Relaxed structures: F-43m ZnSe(110) on P-4m2 InGaAs2(112) [zincblende (110)]

2 cells of ZnSe(110) on 1 of InGaAs2(112), with [001] along [1-10]; the film is strained by +4.2% and +3.4% in the plane and −2.2% along its normal. The learned potential PET-MAD placed the film on the substrate, for up to three pairs of terminations. DFT then relaxed up to 6 Å on each side of the interface, with the rest of the substrate held and the rest of the film rigid, and the same atoms of each slab alone.

The strained slab of F-43m ZnSe(110) alone (20 Se and 20 Zn atoms), relaxed in r2SCAN+rVV10:
40
Lattice="5.8388 0 0 0 8.3214 0 0 0 32" pbc="T T F"
Se 1.302 4.145 7.13
Se 1.302 8.306 7.129
Zn 2.386 2.066 7.718
Zn 2.386 6.226 7.718
Zn 5.727 4.144 9.116
Zn 5.727 8.305 9.116
Se 4.32 2.062 9.171
Se 4.32 6.224 9.171
Zn 2.806 2.061 11.145
Se 1.388 4.141 11.114
Zn 2.806 6.221 11.145
Se 1.388 8.302 11.114
Se 4.326 2.057 13.075
Zn 5.736 4.138 13.075
Se 4.326 6.218 13.075
Zn 5.736 8.298 13.075
Zn 2.817 2.057 15.027
Se 1.406 4.137 15.026
Zn 2.817 6.218 15.027
Se 1.406 8.298 15.026
Se 4.326 2.057 16.978
Zn 5.736 4.138 16.978
Se 4.326 6.218 16.978
Zn 5.736 8.298 16.978
Zn 2.817 2.057 18.93
Se 1.406 4.137 18.929
Zn 2.817 6.218 18.93
Se 1.406 8.298 18.929
Se 4.312 2.063 20.889
Zn 5.728 4.144 20.861
Se 4.312 6.223 20.889
Zn 5.728 8.305 20.861
Se 1.408 4.147 22.832
Se 1.408 8.308 22.832
Zn 2.812 2.068 22.889
Zn 2.812 6.229 22.889
Zn 5.313 4.149 24.281
Zn 5.313 8.31 24.281
Se 4.232 2.069 24.871
Se 4.232 6.229 24.871
